Relaxed crystal structures

ZnMnO(AsO4) (Pnma), relaxed in r2SCAN+U:
{"group": "Pnma", "cell": {"a": 8.028, "b": 6.121, "c": 8.261}, "sites": [["Zn", "4c", 0.0161, 0.25, 0.3066], ["Mn", "4a", 0, 0, 0], ["As", "4c", 0.3552, 0.25, 0.8327], ["O", "4c", 0.0103, 0.25, 0.5323], ["O", "4c", 0.1651, 0.25, 0.9178], ["O", "4c", 0.4012, 0.25, 0.4052], ["O", "8d", 0.128, 0.5227, 0.2153]]}

Mn17Fe13O40 (P-1), relaxed in r2SCAN+U:
{"group": "P-1", "cell": {"a": 6.076, "b": 6.088, "c": 21.478, "alpha": 82.23, "beta": 81.87, "gamma": 89.57}, "sites": [["Mn", "1a", 0, 0, 0], ["Mn", "2i", 0.0845, 0.3202, 0.3501], ["Mn", "2i", 0.1249, 0.8759, 0.2497], ["Mn", "2i", 0.2113, 0.6971, 0.0996], ["Mn", "2i", 0.2669, 0.52, 0.9505], ["Mn", "2i", 0.2986, 0.7966, 0.3994], ["Mn", "2i", 0.3249, 0.0755, 0.8497], ["Mn", "2i", 0.3891, 0.8966, 0.6994], ["Mn", "2i", 0.474, 0.7202, 0.5499], ["Fe", "1b", 0, 0, 0.5], ["Fe", "1d", 0.5, 0, 0], ["Fe", "1g", 0, 0.5, 0.5], ["Fe", "2i", 0.0904, 0.5925, 0.7991], ["Fe", "2i", 0.1996, 0.1984, 0.1001], ["Fe", "2i", 0.1999, 0.2004, 0.5997], ["Fe", "2i", 0.3986, 0.3982, 0.7004], ["Fe", "2i", 0.411, 0.3923, 0.1989], ["O", "2i", 0.0144, 0.5411, 0.8965], ["O", "2i", 0.0265, 0.5585, 0.4061], ["O", "2i", 0.032, 0.0261, 0.9075], ["O", "2i", 0.0569, 0.0149, 0.4034], ["O", "2i", 0.1549, 0.1764, 0.1969], ["O", "2i", 0.1633, 0.6322, 0.1927], ["O", "2i", 0.1537, 0.6219, 0.7057], ["O", "2i", 0.1806, 0.1438, 0.6967], ["O", "2i", 0.2245, 0.243, 0.503], ["O", "2i", 0.2318, 0.7541, 0.4928], ["O", "2i", 0.2389, 0.2141, 0.0029], ["O", "2i", 0.2677, 0.757, 0.0083], ["O", "2i", 0.3421, 0.8321, 0.7927], ["O", "2i", 0.3502, 0.3761, 0.7971], ["O", "2i", 0.3615, 0.8295, 0.3073], ["O", "2i", 0.3905, 0.3432, 0.2963], ["O", "2i", 0.4231, 0.9433, 0.0967], ["O", "2i", 0.4264, 0.9579, 0.6075], ["O", "2i", 0.4407, 0.4198, 0.1054], ["O", "2i", 0.4557, 0.4152, 0.6031]]}

YMn2O5 (Pbam), relaxed in r2SCAN+U:
{"group": "Pbam", "cell": {"a": 7.266, "b": 8.49, "c": 5.686}, "sites": [["Y", "4g", 0.1379, 0.3288, 0], ["Mn", "4e", 0, 0, 0.2548], ["Mn", "4h", 0.0873, 0.6507, 0.5], ["O", "4f", 0, 0.5, 0.2713], ["O", "4g", 0.1624, 0.056, 0], ["O", "4h", 0.1512, 0.0675, 0.5], ["O", "8i", 0.1053, 0.794, 0.2428]]}

Mg3MnO4 (I4/mmm), relaxed in r2SCAN+U:
{"group": "I4/mmm", "cell": {"a": 4.278, "c": 8.567}, "sites": [["Mg", "2a", 0, 0, 0], ["Mg", "4d", 0, 0.5, 0.25], ["Mn", "2b", 0, 0, 0.5], ["O", "4c", 0, 0.5, 0], ["O", "4e", 0, 0, 0.2408]]}

Mg3MnO4 (R-3m), relaxed in r2SCAN+U:
{"group": "R-3m", "cell": {"a": 3.009, "c": 29.738}, "sites": [["Mn", "3a", 0, 0, 0], ["Mg", "3b", 0, 0, 0.5], ["Mg", "6c", 0, 0, 0.248], ["O", "6c", 0, 0, 0.3788], ["O", "6c", 0, 0, 0.126]]}
